Relaxed crystal structures

Sr3Ga2O6 (R3), relaxed in HSEsol:
{"group": "R3", "cell": {"a": 11.407, "c": 13.938}, "sites": [["Sr", "3a", 0, 0, 0], ["Sr", "3a", 0, 0, 0.2353], ["Sr", "3a", 0, 0, 0.4873], ["Sr", "9b", 0.1417, 0.3481, 0.5576], ["Sr", "9b", 0.1608, 0.8066, 0.062], ["Ga", "9b", 0.0204, 0.5231, 0.4661], ["Ga", "9b", 0.1622, 0.3567, 0.3362], ["O", "9b", 0.0229, 0.2955, 0.7301], ["O", "9b", 0.0807, 0.1764, 0.3601], ["O", "9b", 0.0998, 0.2252, 0.9134], ["O", "9b", 0.1002, 0.6951, 0.4174], ["O", "9b", 0.1772, 0.1392, 0.1168], ["O", "9b", 0.1945, 0.4421, 0.2225]]}

Ba3Ga3SbSi2O14 (P321), relaxed in r2SCAN:
{"group": "P321", "cell": {"a": 8.505, "c": 5.204}, "sites": [["Ba", "3e", 0.4371, 0, 0], ["Ga", "3f", 0.7497, 0, 0.5], ["Sb", "1a", 0, 0, 0], ["Si", "2d", "1/3", "2/3", 0.4835], ["O", "2d", "1/3", "2/3", 0.79], ["O", "6g", 0.1155, 0.8971, 0.7754], ["O", "6g", 0.1777, 0.7054, 0.359]]}
